Relaxed structures from a DFT study of these cases:
- Fe on Ga's site with added H near the interface of amorphous Al2O3 on amorphous InGaZnO4
- Fe on Ga's site near the interface of amorphous Al2O3 on amorphous InGaZnO4

They can include metastable forms and reference structures, such as a clean host or a free molecule. Learned potentials proposed many of the starting structures, and made any amorphous part.

A periodic cell (Al52FeGa19HIn20O158Zn20), relaxed in r2SCAN:
271
Lattice="11 0 0 0 11 0 0 0 25.6374" pbc="T T T"
O 7.594 9.475 0.242
Ga 8.293 3.729 0.326
O 0.291 9.913 0.261
In 2.576 3.933 0.507
Zn 6.913 0.237 0.649
Zn 3.572 0.517 0.676
O 5.716 7.179 0.668
Ga 5.703 5.291 1.092
O 8.976 5.308 1.087
In 3.582 7.495 1.094
O 1.395 7.704 1.132
In 9.427 9.078 1.095
O 5.882 3.209 1.192
In 10.956 6.126 1.156
O 3.849 5.37 1.324
O 3.099 2.183 1.63
O 9.07 2.639 1.628
O 3.375 9.775 1.574
Zn 10.973 2.875 1.658
O 0.415 0.958 1.769
Zn 1.5 9.625 1.85
O 0.933 4.452 2.183
O 5.809 0.268 2.3
O 9.686 7.497 2.548
Ga 5.843 2.077 2.586
O 8.859 10.531 2.57
O 6.41 5.532 2.881
Zn 8.464 5.769 2.952
O 4.325 7.677 3.108
Ga 10.433 0.27 3.157
Ga 2.876 1.979 3.425
Zn 8.877 2.803 3.546
O 0.466 9.686 3.52
In 4.352 9.856 3.457
O 1.137 6.692 3.722
O 7.18 2.009 3.867
O 4.624 2.633 3.897
Zn 5.015 4.645 3.986
Ga 1.375 4.84 3.969
Ga 10.797 7.931 3.973
O 2.948 0.301 4.111
O 9.342 4.51 4.247
In 6.064 7.3 4.318
In 7.487 10.886 4.254
O 1.669 2.961 4.355
Zn 2.942 7.097 4.356
O 6.115 9.363 4.41
O 10.116 1.417 4.553
O 3.235 5.143 4.582
Zn 1.689 10.125 5.043
O 7.946 6.873 5.052
O 3.069 8.809 5.209
Ga 5.716 2.344 5.53
O 6.169 4.161 5.55
Zn 0.132 2.851 5.649
O 8.832 10.064 5.659
O 10.704 8.06 5.769
O 0.846 4.832 5.879
O 6.586 0.824 6.017
In 8.301 4.955 5.965
O 5.06 6.782 6.14
In 2.788 3.958 6.357
O 4.117 2.231 6.588
Zn 0.306 6.463 6.714
In 8.725 8.198 6.674
O 0.929 10.684 6.75
In 9.85 0.467 6.759
O 9.73 2.574 7.075
In 3.947 8.227 7.053
Zn 2.736 0.822 7.17
O 1.492 2.462 7.179
Zn 5.663 5.302 7.322
O 9.436 6.222 7.389
O 4.176 10.255 7.506
O 1.836 7.587 7.605
O 7.45 4.382 7.784
O 7.001 8.753 7.811
In 6.38 10.788 7.789
Ga 0.868 9.197 7.874
O 3.987 4.451 8.022
O 8.436 0.37 8.376
In 8.066 2.527 8.531
Ga 4.364 2.654 8.544
O 10.149 8.867 8.457
O 6.044 1.871 8.628
In 0.239 3.025 8.782
Zn 8.519 5.501 9.017
O 3.315 1.115 9.143
O 5.945 6.068 9.172
O 10.919 1.029 9.377
O 4.216 8.222 9.388
O 1.927 9.681 9.368
Ga 3.869 10.133 9.435
Zn 2.138 7.427 9.557
O 9.454 3.823 9.651
In 6.361 8.101 9.698
O 5.716 10.415 9.912
Zn 1.606 0.488 10.044
O 1.675 3.828 10.02
Ga 9.961 7.917 10.056
Ga 4.674 5.246 10.195
O 8.293 7.069 10.205
In 9.345 0.181 10.399
O 4.536 3.372 10.377
O 0.396 6.841 10.356
Zn 5.992 1.378 10.562
O 7.926 1.711 10.651
O 3.088 6.16 10.683
Ga 2.893 2.979 11.224
O 9.737 9.348 11.249
H 2.638 7.92 11.367
Fe 4.068 7.659 11.544
O 2.124 1.375 11.641
In 1.166 5.25 11.587
In 9.121 3.033 11.704
O 3.446 9.57 11.734
O 5.312 6.069 11.833
Zn 7.437 6.382 11.952
O 5.785 8.499 11.979
O 5.144 1.31 12.267
O 10.957 3.592 12.296
O 8.108 4.688 12.415
Zn 5.111 10.4 12.382
O 10.044 0.985 12.483
O 2.796 4.167 12.606
Ga 0.855 1.246 12.934
Ga 9.785 8.942 13.06
O 8.243 7.822 13.183
Zn 4.316 5.093 13.292
O 3.42 7.467 13.336
O 0.561 8.3 13.332
Ga 2.347 9.146 13.251
O 0.476 5.622 13.572
Ga 5.893 2.152 13.672
O 7.771 2.256 13.714
Ga 6.593 8.448 13.736
O 1.509 10.753 13.828
O 5.857 3.966 13.946
Al 7.729 4.141 14.048
Al 0.04 3.992 14.09
O 6.276 10.232 14.053
O 0.767 2.366 14.351
O 9.514 10.005 14.531
Al 0.62 7.007 14.555
In 9.299 1.135 14.734
O 9.392 3.813 14.847
O 7.466 5.645 15.032
O 3.105 9.264 15.057
Al 3.672 7.546 15.22
O 5.723 7.64 15.226
O 4.12 5.73 15.271
O 5.334 1.517 15.358
O 10.197 7.291 15.543
O 1.991 6.798 15.583
Al 1.915 10.466 15.572
Al 6.19 10.982 15.649
O 3.045 3.409 15.78
Al 5.812 5.721 15.787
O 0.67 4.28 15.955
Al 2.45 5.078 16.002
Al 8.648 6.542 16.041
Al 9.825 9.031 16.001
Al 1.379 2.524 16.059
O 7.836 0.369 16.192
O 2.227 1.006 16.281
O 8.194 8.298 16.349
O 0.457 9.705 16.346
Al 4.572 2.799 16.395
O 10.491 1.9 16.515
Al 9.761 3.589 16.673
O 5.723 4.144 16.746
O 5.532 9.792 16.771
Al 6.514 8.255 16.918
O 8.042 2.86 17.249
O 8.929 5.189 17.179
O 3.947 7.691 17.254
O 6.651 6.417 17.354
Al 7.254 4.39 17.611
O 2.731 10.194 17.701
Al 7.894 1.19 17.763
O 2.481 5.254 17.781
Al 4.187 9.334 17.822
O 4.282 1.97 17.91
O 1.532 2.618 18.024
Al 2.623 1.073 18.125
Al 0.985 9.617 18.06
Al 2.736 6.902 18.307
O 10.317 3.557 18.482
O 1.372 7.972 18.523
O 6.477 0.564 18.626
Al 10.872 1.82 18.613
Al 1.158 4.336 18.636
O 10.199 9.134 18.57
O 6.736 8.531 18.698
O 0.865 0.242 18.813
O 9.305 0.85 18.763
O 0.122 5.78 18.897
Al 7.202 6.822 19.143
Al 9.457 5.084 19.21
O 7.465 4.783 19.325
O 8.943 6.872 19.323
Al 10.701 7.477 19.27
Al 5.113 1.55 19.454
O 4.545 9.37 19.619
Al 9.475 10.335 19.655
Al 6.373 10 19.778
O 3.329 0.929 19.874
O 3.455 6.753 19.921
O 1.893 4.259 20.327
O 5.947 6.42 20.346
O 0.448 1.951 20.427
O 5.992 2.832 20.442
O 7.984 10.193 20.501
Al 0.969 0.232 20.707
Al 4.835 7.791 20.731
Al 6.157 4.654 20.788
O 2.066 9.785 20.844
O 5.561 0.384 20.861
O 9.77 4.735 20.938
Al 3.752 10.513 20.925
O 0.112 7.51 21
Al 2.952 5.498 21.051
O 10.437 10.407 21.087
Al 1.304 3.019 21.469
O 6.188 8.806 21.453
O 4.38 4.599 21.633
Al 6.597 1.683 21.811
Al 0.052 5.811 21.809
Al 1.666 8.198 21.775
O 3.608 8.235 22.01
O 1.82 6.292 22.148
Al 7.59 9.628 22.128
O 8.271 2.353 22.246
O 7.196 4.873 22.301
Al 8.881 4.209 22.391
O 1.004 0.503 22.525
O 2.699 2.48 22.5
O 0.431 3.984 22.634
O 3.866 10.944 22.745
Al 4.148 3.397 22.921
Al 10.612 10.264 22.873
O 6.979 0.113 22.994
O 9.058 9.089 22.986
O 5.619 2.43 23.12
O 9.788 5.96 23.089
Al 2.473 0.873 23.308
O 0.772 8.882 23.281
O 5.03 6.435 23.616
Al 4.149 7.903 23.639
Al 6.586 5.76 23.721
Al 5.347 10.824 23.725
Al 9.279 7.479 23.771
Al 8.716 1.732 23.867
O 10.006 0.535 24.192
O 9.319 3.546 24.206
O 7.584 7.168 24.206
Al 0.107 3.925 24.333
O 5.369 9.123 24.254
O 4.065 3.482 24.692
O 2.833 8.041 24.77
O 2.155 0.536 24.968
Al 5.721 2.655 25.02
Al 1.052 8.4 25.019
O 6.692 4.597 25.101
O 5.196 0.817 25.202
O 7.509 1.95 25.173
O 1.007 5.139 25.212
O 10.27 7.673 25.236
Al 6.566 8.223 25.217
O 0.579 2.571 25.361
Al 0.453 0.739 25.526

A periodic cell (Al52FeGa19HIn20O158Zn20, charge +1, net moment 1 μB), relaxed in r2SCAN:
271
Lattice="11 0 0 0 11 0 0 0 25.6374" pbc="T T T"
O 7.585 9.482 0.241
Ga 8.296 3.727 0.316
O 0.278 9.915 0.251
In 2.58 3.945 0.511
Zn 6.911 0.24 0.667
Zn 3.551 0.535 0.677
O 5.712 7.186 0.653
Ga 5.704 5.302 1.076
O 8.987 5.304 1.072
In 10.961 6.133 1.138
In 3.59 7.518 1.087
O 1.401 7.715 1.127
In 9.42 9.088 1.077
O 5.868 3.222 1.18
O 3.851 5.386 1.332
O 9.071 2.643 1.628
Zn 10.976 2.883 1.646
O 3.355 9.819 1.618
O 3.09 2.188 1.651
O 0.408 0.962 1.762
Zn 1.479 9.638 1.837
O 0.934 4.461 2.169
O 5.826 0.275 2.345
O 9.666 7.508 2.523
Ga 5.822 2.098 2.57
O 8.836 10.547 2.56
O 6.425 5.56 2.862
Zn 8.473 5.77 2.926
Ga 10.408 0.293 3.142
O 4.353 7.716 3.091
Ga 2.873 2.004 3.449
Zn 8.875 2.838 3.537
O 0.438 9.706 3.504
In 4.321 9.897 3.497
O 1.11 6.709 3.69
O 7.168 2.066 3.844
O 4.624 2.68 3.885
Ga 10.769 7.945 3.944
Zn 5.017 4.694 3.961
Ga 1.365 4.867 3.951
O 2.943 0.363 4.243
In 7.461 10.921 4.225
O 9.36 4.534 4.254
Zn 2.927 7.114 4.266
In 6.095 7.339 4.283
O 1.66 3.004 4.355
O 6.073 9.409 4.494
O 10.12 1.437 4.554
O 3.234 5.183 4.556
O 7.972 6.921 5.033
Zn 1.615 10.117 5.043
O 3.016 8.817 5.143
Ga 5.77 2.419 5.482
O 6.198 4.234 5.528
Zn 0.12 2.919 5.626
O 10.701 8.109 5.737
O 8.804 10.111 5.66
O 0.855 4.895 5.879
O 6.682 0.939 6.013
In 8.294 5.004 5.956
O 5.109 6.8 6.11
In 2.798 4.038 6.344
O 4.166 2.337 6.545
In 8.745 8.239 6.646
In 9.862 0.519 6.718
Zn 0.31 6.531 6.695
O 0.944 10.713 6.78
In 3.981 8.289 6.92
Zn 2.779 0.916 6.955
O 1.508 2.522 7.148
O 9.732 2.634 7.06
Zn 5.659 5.348 7.338
O 4.26 10.381 7.281
O 9.439 6.274 7.388
O 1.816 7.657 7.593
In 6.464 10.832 7.717
O 7.44 4.432 7.795
O 7.036 8.801 7.803
O 3.983 4.505 8.037
Ga 0.901 9.266 7.96
O 8.468 0.406 8.361
In 8.077 2.562 8.523
Ga 4.385 2.701 8.494
O 10.181 8.927 8.509
O 6.053 1.882 8.629
In 0.236 3.103 8.735
O 3.333 1.164 9.016
Zn 8.539 5.534 9.013
O 4.194 8.308 9.074
Ga 3.919 10.249 9.134
O 10.909 1.105 9.344
O 5.918 6.075 9.251
Zn 2.265 7.307 9.447
O 2.015 9.798 9.435
In 6.305 8.107 9.615
O 9.458 3.858 9.65
Zn 1.636 0.676 9.92
O 5.644 10.402 9.941
O 1.669 3.884 10.017
Ga 9.986 7.918 10.07
O 8.295 7.094 10.21
Ga 4.685 5.228 10.293
In 9.386 0.176 10.381
O 4.524 3.359 10.386
O 0.467 6.887 10.356
Zn 5.991 1.454 10.555
O 7.939 1.704 10.636
O 3.161 6.279 10.759
H 2.612 9.426 10.98
Ga 2.856 3.007 11.218
O 9.761 9.343 11.276
O 2.164 1.363 11.623
In 1.141 5.29 11.613
In 9.151 3.005 11.695
O 3.215 9.258 11.747
Fe 4.215 7.468 11.838
O 5.382 5.954 11.976
Zn 7.519 6.354 11.97
O 5.781 8.472 12.06
Zn 5.22 10.334 12.202
O 5.157 1.22 12.256
O 10.981 3.583 12.289
O 10.082 0.957 12.439
O 8.113 4.632 12.431
O 2.782 4.199 12.593
Ga 0.882 1.196 12.921
Ga 9.771 8.938 13.084
O 8.257 7.795 13.207
Zn 4.338 4.91 13.402
O 3.346 7.366 13.429
O 0.501 8.224 13.419
Ga 2.226 9.027 13.367
O 0.436 5.593 13.606
Ga 5.928 2.019 13.688
O 7.795 2.178 13.713
Ga 6.648 8.437 13.828
O 1.516 10.709 13.843
O 5.868 3.833 13.974
Al 0.036 3.945 14.092
Al 7.726 4.078 14.062
O 6.287 10.213 14.063
O 0.77 2.318 14.342
O 9.517 9.982 14.562
Al 0.559 6.93 14.655
In 9.312 1.102 14.769
O 9.389 3.75 14.856
O 7.449 5.598 15.034
O 3.081 9.198 15.082
O 5.698 7.606 15.247
O 4.125 5.678 15.318
Al 3.658 7.489 15.315
O 5.336 1.458 15.381
O 1.972 6.741 15.633
Al 1.926 10.437 15.612
O 10.164 7.247 15.654
Al 6.194 10.933 15.676
O 3.052 3.368 15.772
Al 5.818 5.692 15.831
O 0.671 4.237 15.954
Al 2.445 5.023 16.035
Al 1.375 2.484 16.06
Al 8.588 6.51 16.098
Al 9.805 9.009 16.057
O 7.841 0.311 16.219
O 2.242 0.983 16.285
O 8.145 8.294 16.317
Al 4.578 2.756 16.402
O 0.456 9.677 16.351
O 10.502 1.861 16.519
Al 9.758 3.544 16.684
O 5.727 4.108 16.772
O 5.506 9.754 16.786
Al 6.494 8.236 16.945
O 8.906 5.128 17.19
O 8.044 2.796 17.256
O 3.936 7.652 17.278
O 6.675 6.402 17.353
Al 7.256 4.311 17.642
O 2.719 10.158 17.684
Al 7.887 1.135 17.786
O 2.485 5.207 17.806
O 4.279 1.94 17.921
Al 4.172 9.302 17.851
O 1.529 2.586 18.029
Al 2.622 1.048 18.136
Al 0.977 9.587 18.066
Al 2.718 6.859 18.333
O 10.312 3.518 18.49
O 1.362 7.943 18.529
O 10.176 9.1 18.541
O 6.464 0.523 18.637
Al 10.87 1.784 18.626
Al 1.153 4.296 18.656
O 6.732 8.501 18.715
O 0.865 0.21 18.814
O 9.307 0.812 18.772
O 0.118 5.745 18.886
Al 9.454 5.049 19.214
Al 7.199 6.789 19.158
O 7.457 4.75 19.338
O 8.94 6.838 19.305
Al 10.694 7.44 19.262
Al 5.103 1.515 19.468
O 4.537 9.338 19.631
Al 9.468 10.295 19.66
Al 6.366 9.968 19.8
O 3.324 0.888 19.879
O 3.445 6.727 19.939
O 1.884 4.235 20.342
O 5.936 6.39 20.347
O 0.446 1.923 20.43
O 5.982 2.803 20.447
O 7.981 10.167 20.512
Al 0.967 0.205 20.71
Al 4.831 7.762 20.746
Al 6.143 4.624 20.799
O 2.057 9.758 20.842
O 5.554 0.354 20.875
O 9.764 4.716 20.941
Al 3.745 10.475 20.946
O 0.104 7.482 20.991
Al 2.944 5.473 21.069
O 10.44 10.371 21.081
Al 1.294 2.992 21.48
O 6.189 8.779 21.458
O 4.374 4.574 21.642
Al 6.593 1.66 21.818
Al 0.048 5.788 21.815
Al 1.656 8.177 21.774
O 3.603 8.237 22.009
Al 7.583 9.611 22.142
O 8.261 2.34 22.247
O 1.815 6.28 22.157
O 7.187 4.858 22.302
Al 8.871 4.193 22.393
O 0.996 0.483 22.524
O 2.69 2.46 22.507
O 0.427 3.971 22.634
O 3.858 10.929 22.759
Al 4.139 3.374 22.928
Al 10.604 10.248 22.872
O 6.979 0.103 23.003
O 9.056 9.079 22.992
O 5.607 2.402 23.127
O 9.783 5.944 23.093
Al 2.463 0.855 23.311
O 0.766 8.866 23.276
O 5.027 6.44 23.6
Al 4.151 7.912 23.638
Al 6.582 5.761 23.714
Al 5.343 10.831 23.738
Al 9.281 7.466 23.77
Al 8.706 1.721 23.868
O 9.999 0.528 24.189
O 9.314 3.535 24.204
O 7.583 7.167 24.2
Al 0.102 3.926 24.333
O 5.372 9.127 24.251
O 4.06 3.477 24.696
O 2.84 8.064 24.773
O 2.142 0.53 24.972
Al 5.717 2.652 25.022
Al 1.052 8.402 25.014
O 6.692 4.602 25.096
O 5.193 0.813 25.225
O 7.504 1.948 25.179
O 1.012 5.141 25.202
O 10.273 7.669 25.233
Al 6.569 8.228 25.208
O 0.576 2.571 25.357
Al 0.439 0.743 25.518

A periodic cell (Al52FeGa19HIn20O158Zn20, charge -1, net moment 1 μB), relaxed in r2SCAN:
271
Lattice="11 0 0 0 11 0 0 0 25.6374" pbc="T T T"
O 7.588 9.487 0.248
Ga 8.278 3.737 0.319
O 0.289 9.922 0.263
In 2.569 3.94 0.498
Zn 6.872 0.244 0.608
Zn 3.617 0.509 0.693
O 5.708 7.182 0.664
Ga 5.694 5.296 1.1
O 8.958 5.322 1.068
In 10.939 6.133 1.144
In 3.571 7.501 1.107
O 1.381 7.702 1.124
In 9.419 9.087 1.115
O 5.889 3.227 1.186
O 3.838 5.379 1.315
O 3.091 2.196 1.609
O 9.059 2.653 1.613
O 3.365 9.74 1.55
Zn 10.961 2.88 1.659
O 0.417 0.969 1.763
Zn 1.499 9.621 1.855
O 5.633 0.305 2.145
O 0.91 4.465 2.175
Ga 5.821 2.067 2.566
O 9.687 7.487 2.555
O 8.875 10.509 2.613
O 6.406 5.547 2.888
Zn 8.451 5.763 2.94
O 4.335 7.692 3.124
Ga 10.454 0.275 3.16
Ga 2.879 1.973 3.402
In 4.39 9.872 3.419
Zn 8.835 2.794 3.533
O 0.476 9.684 3.526
O 1.176 6.717 3.719
O 7.162 1.924 3.829
O 4.622 2.631 3.885
Ga 1.387 4.859 3.946
O 2.942 0.279 4.048
Zn 5.038 4.642 4.013
Ga 10.809 7.923 3.977
O 9.279 4.506 4.24
O 1.674 2.96 4.33
In 6.07 7.329 4.341
O 6.195 9.394 4.303
Zn 2.976 7.108 4.412
In 7.607 10.887 4.386
O 10.083 1.447 4.507
O 3.242 5.144 4.554
Zn 1.724 10.106 5.041
O 7.93 6.895 5.111
O 3.119 8.818 5.26
Ga 5.696 2.301 5.533
Zn 0.077 2.833 5.603
O 6.182 4.113 5.554
O 0.817 4.814 5.83
O 10.697 8.029 5.766
O 8.917 10.096 5.799
O 6.572 0.794 6.044
In 8.273 4.956 5.981
O 5.057 6.799 6.154
In 2.759 3.889 6.275
O 4.08 2.168 6.536
Zn 0.306 6.439 6.697
In 8.735 8.196 6.742
O 0.976 10.637 6.751
In 9.943 0.452 6.981
O 1.434 2.434 7.129
O 9.678 2.578 7.063
In 3.975 8.243 7.129
Zn 2.727 0.788 7.193
Zn 5.62 5.316 7.366
O 9.453 6.198 7.394
O 1.846 7.544 7.63
O 4.178 10.277 7.568
O 7.43 4.414 7.816
O 3.935 4.425 7.901
O 6.985 8.746 7.894
Ga 0.915 9.167 7.919
In 6.341 10.789 7.855
O 8.377 0.355 8.429
In 8.044 2.543 8.54
Ga 4.343 2.689 8.493
O 10.179 8.84 8.47
O 6.024 1.903 8.58
In 0.235 3.066 8.736
Zn 8.55 5.494 9.03
O 3.28 1.206 9.133
O 10.847 1.01 9.204
O 5.898 6.093 9.188
O 4.161 8.269 9.417
O 1.902 9.796 9.355
Zn 2.146 7.152 9.516
Ga 3.814 10.18 9.529
O 9.482 3.815 9.662
In 6.334 8.075 9.796
Zn 1.536 0.579 9.986
O 1.668 3.812 10.016
O 5.666 10.496 9.979
Ga 9.989 7.863 10.066
O 8.325 7.02 10.227
O 4.58 3.367 10.341
O 0.362 6.683 10.298
In 9.311 0.167 10.385
Ga 4.854 5.252 10.419
Zn 5.953 1.506 10.553
O 7.905 1.76 10.641
O 3.206 6.081 10.728
Ga 2.939 2.965 11.168
O 9.725 9.314 11.222
H 2.214 7.986 11.255
Fe 3.696 7.863 11.432
O 2.121 1.392 11.595
In 1.239 5.205 11.625
In 9.202 2.985 11.703
O 3.446 9.773 11.685
O 5.831 8.423 11.906
O 5.688 5.715 11.99
Zn 7.582 6.283 12.001
Zn 5.237 10.367 12.24
O 10.077 0.951 12.286
O 5.209 1.303 12.296
O 0.08 3.466 12.368
O 8.346 4.638 12.538
O 2.866 4.096 12.618
Ga 0.825 1.34 12.858
Ga 9.774 8.947 13.039
O 8.287 7.785 13.222
Ga 2.318 9.242 13.176
Zn 4.458 4.929 13.288
O 3.321 7.58 13.277
O 0.536 8.331 13.328
O 0.426 5.609 13.543
Ga 6.013 2.045 13.708
Ga 6.586 8.391 13.655
O 7.895 2.185 13.764
O 1.465 10.813 13.78
O 6.324 10.187 14.026
O 5.954 3.838 14.062
Al 0.021 3.981 14.143
Al 7.785 4.093 14.107
O 0.527 2.214 14.446
Al 0.631 7.011 14.508
O 9.524 10.023 14.516
In 9.408 1.128 14.826
O 9.402 3.831 14.963
O 3.07 9.302 15.047
O 7.471 5.629 15.055
Al 3.639 7.57 15.129
O 4.127 5.729 15.186
O 5.721 7.63 15.195
O 5.39 1.458 15.391
O 1.999 6.784 15.542
O 10.225 7.284 15.54
Al 1.868 10.494 15.51
Al 6.248 10.923 15.63
O 3.071 3.372 15.752
Al 5.802 5.736 15.773
O 0.753 4.273 15.88
Al 2.489 5.064 15.958
Al 8.679 6.528 16.017
Al 9.824 9.023 15.972
Al 1.372 2.525 16.088
O 7.878 0.343 16.23
O 2.194 0.996 16.291
O 0.437 9.737 16.343
Al 4.604 2.772 16.374
O 8.208 8.273 16.352
O 10.474 1.919 16.65
Al 9.678 3.568 16.761
O 5.685 4.167 16.767
O 5.55 9.772 16.76
Al 6.517 8.237 16.905
O 8.912 5.207 17.219
O 3.942 7.696 17.23
O 7.992 2.876 17.299
O 6.62 6.415 17.37
Al 7.209 4.434 17.631
O 2.48 5.261 17.749
O 2.74 10.212 17.748
Al 7.88 1.188 17.788
Al 4.187 9.335 17.797
O 4.279 1.966 17.901
O 1.54 2.641 18.033
Al 2.622 1.077 18.129
Al 0.989 9.639 18.053
Al 2.731 6.912 18.276
O 10.314 3.586 18.518
O 1.366 7.983 18.498
O 6.461 0.559 18.631
Al 10.863 1.834 18.622
Al 1.167 4.357 18.636
O 10.207 9.155 18.589
O 6.739 8.538 18.693
O 0.854 0.26 18.822
O 9.283 0.878 18.811
O 0.126 5.801 18.899
Al 9.454 5.115 19.222
Al 7.2 6.841 19.154
O 7.454 4.811 19.345
O 8.942 6.895 19.343
Al 10.705 7.5 19.268
Al 5.104 1.56 19.45
O 4.546 9.379 19.613
Al 9.474 10.349 19.667
Al 6.368 10.005 19.772
O 3.321 0.953 19.884
O 3.443 6.769 19.902
O 1.897 4.276 20.324
O 0.448 1.966 20.438
O 5.987 2.848 20.429
O 5.936 6.441 20.352
O 7.979 10.186 20.5
Al 0.965 0.246 20.715
Al 4.823 7.809 20.722
Al 6.149 4.672 20.787
O 2.06 9.796 20.842
O 5.557 0.399 20.862
O 9.767 4.757 20.947
Al 3.745 10.526 20.912
Al 2.949 5.522 21.041
O 0.115 7.526 21
O 10.431 10.428 21.102
Al 1.311 3.036 21.469
O 6.174 8.821 21.461
O 4.373 4.617 21.621
Al 6.593 1.701 21.801
Al 0.05 5.828 21.816
Al 1.663 8.212 21.777
O 3.599 8.238 22.008
O 1.819 6.304 22.147
Al 7.585 9.636 22.126
O 8.268 2.364 22.237
O 7.193 4.891 22.298
Al 8.873 4.22 22.39
O 1.008 0.51 22.535
O 2.7 2.491 22.502
O 0.437 4.001 22.632
O 3.856 10.946 22.729
Al 4.144 3.42 22.913
Al 10.61 10.277 22.882
O 6.979 0.126 22.985
O 9.051 9.1 22.988
O 5.624 2.47 23.099
O 9.787 5.979 23.096
Al 2.479 0.883 23.316
O 0.766 8.89 23.285
O 5.022 6.44 23.609
Al 4.14 7.907 23.639
Al 6.58 5.773 23.719
Al 5.34 10.823 23.697
Al 9.27 7.494 23.777
Al 8.713 1.74 23.859
O 10.003 0.545 24.19
O 9.316 3.555 24.195
O 7.575 7.181 24.205
Al 0.103 3.931 24.329
O 5.363 9.13 24.253
O 4.062 3.507 24.681
O 2.825 8.039 24.767
O 2.171 0.544 24.978
Al 5.717 2.677 25.001
Al 1.047 8.408 25.023
O 5.182 0.845 25.14
O 6.685 4.605 25.088
O 7.501 1.961 25.158
O 0.998 5.147 25.206
O 10.255 7.691 25.242
Al 6.559 8.233 25.223
O 0.578 2.577 25.354
Al 0.468 0.746 25.53
